Relaxed structures from a DFT study of CH3F adsorbed on amorphous SiO2 with 4.1 OH per nm²

They can include metastable forms and reference structures, such as a clean host or a free molecule. Learned potentials proposed many of the starting structures, and made any amorphous part.

A slab (CFH15O60Si29), relaxed in r2SCAN+rVV10 with the first 34 atoms held:
106
Lattice="12.0481 0 0 -0.1842 12.0409 0 0 0 28" pbc="T T F"
H 6.495 8.504 5
H 1.397 2.37 5.221
H 5.891 4.253 5.189
H 11.44 11.547 5.236
O 0.269 11.591 5.618
O 0.771 2.226 5.933
O 8.161 3.645 6.092
H 10.633 4.226 6.212
Si 6.606 3.958 6.436
Si 6.571 8.685 6.449
Si 0.771 0.764 6.654
O 7.192 10.182 6.744
H 2.94 4.14 6.884
Si 9.444 3.98 7.027
O 5.941 2.668 7.147
O 7.549 7.546 7.092
O 5.076 8.57 7.086
O 2.237 0.405 7.21
O 6.488 5.182 7.481
O 9.145 0.083 7.704
O 11.695 0.874 7.784
O 9.067 5.368 7.81
O 3.884 10.753 7.875
O 9.703 2.679 7.951
Si 7.654 6.183 7.968
Si 7.948 10.878 8
Si 3.326 0.06 8.346
Si 10.2 1.178 8.301
Si 4.285 9.267 8.312
O 8.806 9.659 8.647
O 2.967 8.441 8.835
O 6.863 11.426 9.101
O 5.329 9.28 9.562
O 2.308 11.819 9.685
Si 3.021 4.296 8.329
O 3.022 5.893 8.456
O 4.47 1.165 8.661
Si 5.369 2.513 8.67
O 4.388 3.746 8.989
O 1.813 3.598 9.16
O 7.32 6.418 9.536
Si 2.855 7.019 9.57
O 6.529 2.617 9.812
O 10.355 1.096 9.901
Si 9.198 9.468 10.213
O 1.411 6.773 10.273
O 11.728 3.282 10.544
O 10.687 9.986 10.493
O 4.135 7.03 10.579
Si 1.294 3.312 10.668
O 9.002 7.955 10.711
Si 7.112 11.488 10.705
O 9.043 3.182 10.768
Si 10.451 2.365 10.912
Si 4.963 8.402 10.911
O 7.971 0.859 11.038
Si 7.613 2.432 11.011
Si 7.656 7.08 10.966
Si 2.006 0.278 11.14
O 8.181 10.357 11.1
O 1.943 1.915 11.225
O 0.331 11.78 11.372
O 6.408 7.997 11.489
O 1.689 4.566 11.658
Si 1.177 6.122 11.744
O 5.869 11.323 11.727
O 3.968 9.263 11.845
Si 11.424 10.566 11.808
O 7.941 6.048 12.169
O 11.714 6.144 12.344
O 2.762 11.631 12.274
O 10.727 1.833 12.401
O 0.235 9.312 12.357
O 7.142 2.758 12.524
O 1.967 7.172 12.713
O 10.35 11.211 12.86
Si 3.373 10.279 12.955
Si 1.175 8.454 13.368
Si 5.963 11.278 13.379
Si 10.328 0.683 13.47
H 8.032 10.428 13.554
Si 8.242 6.459 13.728
O 8.78 0.963 13.832
H 2.526 3.259 13.833
Si 11.196 6.605 13.838
O 9.705 7.189 13.751
O 6.25 0.729 13.949
Si 7.406 1.856 13.881
O 2.288 9.499 13.88
O 7.135 10.257 13.862
O 4.575 10.687 13.934
H 7.034 8.334 14.143
H 2.085 1.63 14.446
O 7.11 7.394 14.365
O 0.154 7.756 14.42
O 8.363 5.107 14.626
O 11.316 0.754 14.742
C 2.148 2.691 14.678
O 11.119 5.318 14.831
F 0.824 3.141 14.939
H 11.85 4.69 14.888
H 9.272 4.942 14.929
H 11.604 1.62 15.048
H 7.549 3.708 15.07
O 7.298 2.769 15.183
H 2.733 2.866 15.576

A slab (CFH15O60Si29), relaxed in r2SCAN+rVV10 with the first 34 atoms held:
106
Lattice="12.0481 0 0 -0.1842 12.0409 0 0 0 28" pbc="T T F"
H 6.495 8.504 5
H 1.397 2.37 5.221
H 5.891 4.253 5.189
H 11.44 11.547 5.236
O 0.269 11.591 5.618
O 0.771 2.226 5.933
O 8.161 3.645 6.092
H 10.633 4.226 6.212
Si 6.606 3.958 6.436
Si 6.571 8.685 6.449
Si 0.771 0.764 6.654
O 7.192 10.182 6.744
H 2.94 4.14 6.884
Si 9.444 3.98 7.027
O 5.941 2.668 7.147
O 7.549 7.546 7.092
O 5.076 8.57 7.086
O 2.237 0.405 7.21
O 6.488 5.182 7.481
O 9.145 0.083 7.704
O 11.695 0.874 7.784
O 9.067 5.368 7.81
O 3.884 10.753 7.875
O 9.703 2.679 7.951
Si 7.654 6.183 7.968
Si 7.948 10.878 8
Si 3.326 0.06 8.346
Si 10.2 1.178 8.301
Si 4.285 9.267 8.312
O 8.806 9.659 8.647
O 2.967 8.441 8.835
O 6.863 11.426 9.101
O 5.329 9.28 9.562
O 2.308 11.819 9.685
Si 3.021 4.296 8.329
O 3.022 5.892 8.456
O 4.47 1.165 8.66
Si 5.369 2.513 8.67
O 4.389 3.747 8.989
O 1.814 3.598 9.16
O 7.32 6.417 9.536
Si 2.855 7.019 9.57
O 6.528 2.616 9.813
O 10.354 1.096 9.901
Si 9.198 9.468 10.214
O 1.412 6.774 10.274
O 11.728 3.282 10.543
O 10.687 9.986 10.494
O 4.135 7.03 10.579
Si 1.293 3.312 10.668
O 9.002 7.955 10.711
Si 7.111 11.489 10.705
O 9.042 3.183 10.766
Si 10.451 2.366 10.911
Si 4.963 8.402 10.911
O 7.971 0.859 11.038
Si 7.613 2.432 11.011
Si 7.656 7.08 10.966
Si 2.006 0.278 11.14
O 8.18 10.357 11.1
O 1.942 1.915 11.225
O 0.331 11.779 11.372
O 6.409 7.997 11.49
O 1.688 4.566 11.659
Si 1.177 6.123 11.744
O 5.868 11.324 11.727
O 3.969 9.262 11.846
Si 11.424 10.566 11.809
O 7.94 6.048 12.171
O 11.713 6.146 12.343
O 2.762 11.63 12.274
O 10.725 1.835 12.401
O 0.235 9.312 12.359
O 7.144 2.758 12.524
O 1.967 7.171 12.714
O 10.351 11.212 12.862
Si 3.373 10.279 12.956
Si 1.175 8.454 13.369
Si 5.963 11.279 13.379
Si 10.329 0.685 13.47
H 8.032 10.427 13.55
Si 8.241 6.462 13.73
O 8.781 0.961 13.833
H 2.524 3.269 13.806
Si 11.195 6.605 13.837
O 9.704 7.191 13.751
O 6.25 0.73 13.949
Si 7.407 1.856 13.881
O 2.288 9.498 13.881
O 7.135 10.258 13.862
O 4.575 10.688 13.935
H 7.03 8.337 14.141
O 7.107 7.396 14.364
O 0.154 7.754 14.421
H 2.178 1.682 14.575
O 8.361 5.112 14.632
O 11.318 0.763 14.741
C 2.179 2.762 14.703
O 11.116 5.316 14.826
F 0.83 3.159 14.924
H 11.847 4.688 14.881
H 9.273 4.943 14.927
H 11.62 1.631 15.027
H 7.552 3.709 15.068
O 7.301 2.77 15.182
H 2.753 3.057 15.577

A slab (CFH15O60Si29), relaxed in r2SCAN+rVV10 with the first 34 atoms held:
106
Lattice="12.0481 0 0 -0.1842 12.0409 0 0 0 28" pbc="T T F"
H 6.495 8.504 5
H 1.397 2.37 5.221
H 5.891 4.253 5.189
H 11.44 11.547 5.236
O 0.269 11.591 5.618
O 0.771 2.226 5.933
O 8.161 3.645 6.092
H 10.633 4.226 6.212
Si 6.606 3.958 6.436
Si 6.571 8.685 6.449
Si 0.771 0.764 6.654
O 7.192 10.182 6.744
H 2.94 4.14 6.884
Si 9.444 3.98 7.027
O 5.941 2.668 7.147
O 7.549 7.546 7.092
O 5.076 8.57 7.086
O 2.237 0.405 7.21
O 6.488 5.182 7.481
O 9.145 0.083 7.704
O 11.695 0.874 7.784
O 9.067 5.368 7.81
O 3.884 10.753 7.875
O 9.703 2.679 7.951
Si 7.654 6.183 7.968
Si 7.948 10.878 8
Si 3.326 0.06 8.346
Si 10.2 1.178 8.301
Si 4.285 9.267 8.312
O 8.806 9.659 8.647
O 2.967 8.441 8.835
O 6.863 11.426 9.101
O 5.329 9.28 9.562
O 2.308 11.819 9.685
Si 3.021 4.296 8.33
O 3.021 5.892 8.456
O 4.47 1.165 8.661
Si 5.369 2.513 8.67
O 4.388 3.746 8.989
O 1.813 3.598 9.161
O 7.32 6.418 9.536
Si 2.855 7.019 9.57
O 6.528 2.617 9.813
O 10.354 1.096 9.901
Si 9.198 9.469 10.213
O 1.411 6.773 10.273
O 11.728 3.282 10.545
O 10.687 9.987 10.493
O 4.135 7.029 10.579
Si 1.294 3.312 10.669
O 9.002 7.955 10.711
Si 7.111 11.488 10.705
O 9.042 3.182 10.767
Si 10.45 2.366 10.911
Si 4.963 8.402 10.911
O 7.971 0.859 11.038
Si 7.613 2.432 11.011
Si 7.657 7.08 10.966
Si 2.005 0.278 11.14
O 8.18 10.357 11.1
O 1.943 1.915 11.226
O 0.331 11.78 11.373
O 6.408 7.996 11.49
O 1.691 4.566 11.658
Si 1.178 6.122 11.744
O 5.869 11.322 11.727
O 3.968 9.262 11.845
Si 11.423 10.566 11.809
O 7.942 6.047 12.169
O 11.714 6.144 12.343
O 2.762 11.63 12.274
O 10.725 1.833 12.401
O 0.235 9.312 12.358
O 7.143 2.757 12.524
O 1.968 7.171 12.714
O 10.35 11.211 12.861
Si 3.373 10.278 12.955
Si 1.174 8.454 13.368
Si 5.962 11.278 13.38
Si 10.327 0.684 13.469
H 8.032 10.43 13.559
Si 8.244 6.457 13.728
O 8.778 0.96 13.832
H 2.6 3.25 13.818
Si 11.197 6.604 13.838
O 9.706 7.188 13.752
O 6.248 0.729 13.949
Si 7.405 1.855 13.881
O 2.287 9.498 13.88
O 7.134 10.256 13.864
O 4.575 10.687 13.935
H 7.034 8.33 14.145
H 2.125 1.627 14.42
O 7.11 7.39 14.367
O 0.154 7.755 14.42
C 2.176 2.689 14.647
O 8.366 5.103 14.624
O 11.315 0.761 14.742
F 0.84 3.143 14.829
O 11.123 5.315 14.829
H 11.854 4.685 14.868
H 9.276 4.938 14.926
H 11.623 1.629 15.02
H 7.55 3.706 15.07
O 7.298 2.768 15.183
H 2.712 2.872 15.574

A slab (CFH15O60Si29), relaxed in r2SCAN+rVV10 with the first 34 atoms held:
106
Lattice="12.0481 0 0 -0.1842 12.0409 0 0 0 28" pbc="T T F"
H 6.495 8.504 5
H 1.397 2.37 5.221
H 5.891 4.253 5.189
H 11.44 11.547 5.236
O 0.269 11.591 5.618
O 0.771 2.226 5.933
O 8.161 3.645 6.092
H 10.633 4.226 6.212
Si 6.606 3.958 6.436
Si 6.571 8.685 6.449
Si 0.771 0.764 6.654
O 7.192 10.182 6.744
H 2.94 4.14 6.884
Si 9.444 3.98 7.027
O 5.941 2.668 7.147
O 7.549 7.546 7.092
O 5.076 8.57 7.086
O 2.237 0.405 7.21
O 6.488 5.182 7.481
O 9.145 0.083 7.704
O 11.695 0.874 7.784
O 9.067 5.368 7.81
O 3.884 10.753 7.875
O 9.703 2.679 7.951
Si 7.654 6.183 7.968
Si 7.948 10.878 8
Si 3.326 0.06 8.346
Si 10.2 1.178 8.301
Si 4.285 9.267 8.312
O 8.806 9.659 8.647
O 2.967 8.441 8.835
O 6.863 11.426 9.101
O 5.329 9.28 9.562
O 2.308 11.819 9.685
Si 3.018 4.297 8.329
O 3.022 5.893 8.454
O 4.472 1.164 8.66
Si 5.367 2.514 8.669
O 4.385 3.746 8.988
O 1.808 3.601 9.157
O 7.316 6.419 9.535
Si 2.848 7.018 9.568
O 6.529 2.623 9.811
O 10.351 1.095 9.902
Si 9.197 9.471 10.216
O 1.399 6.777 10.262
O 11.727 3.279 10.545
O 10.685 9.987 10.505
O 4.127 7.03 10.581
Si 1.295 3.314 10.669
O 8.994 7.958 10.715
Si 7.109 11.491 10.704
O 9.043 3.181 10.774
Si 10.452 2.364 10.913
Si 4.955 8.403 10.909
O 7.966 0.862 11.034
Si 7.61 2.435 11.01
Si 7.648 7.082 10.964
Si 2.009 0.284 11.14
O 8.181 10.362 11.103
O 1.946 1.918 11.215
O 0.334 11.784 11.37
O 6.4 7.995 11.492
O 1.682 4.576 11.648
Si 1.167 6.126 11.736
O 5.866 11.322 11.725
O 3.965 9.26 11.848
Si 11.434 10.568 11.814
O 7.925 6.045 12.168
O 11.705 6.15 12.343
O 2.768 11.63 12.267
O 10.726 1.829 12.403
O 0.246 9.319 12.366
O 7.137 2.756 12.524
O 1.958 7.181 12.694
O 10.372 11.215 12.883
Si 3.37 10.283 12.954
Si 1.183 8.452 13.38
Si 5.957 11.277 13.376
Si 10.312 0.696 13.469
H 8.018 10.412 13.492
Si 8.233 6.459 13.722
O 9.693 7.188 13.739
O 8.753 0.929 13.808
Si 11.19 6.62 13.833
Si 7.394 1.847 13.874
O 2.29 9.505 13.886
O 7.137 10.257 13.855
O 4.578 10.672 13.936
O 6.234 0.726 13.952
H 4.268 6.838 14.037
H 7.044 8.347 14.121
O 7.104 7.407 14.357
O 0.136 7.773 14.418
O 8.342 5.116 14.634
O 11.268 0.946 14.75
O 11.102 5.341 14.842
H 9.247 4.939 14.941
H 7.551 3.696 15.065
H 11.897 4.886 15.127
C 4.155 7.054 15.099
O 7.322 2.753 15.184
H 4.476 8.072 15.32
F 2.8 6.937 15.431
H 11.219 0.348 15.497
H 4.721 6.34 15.694
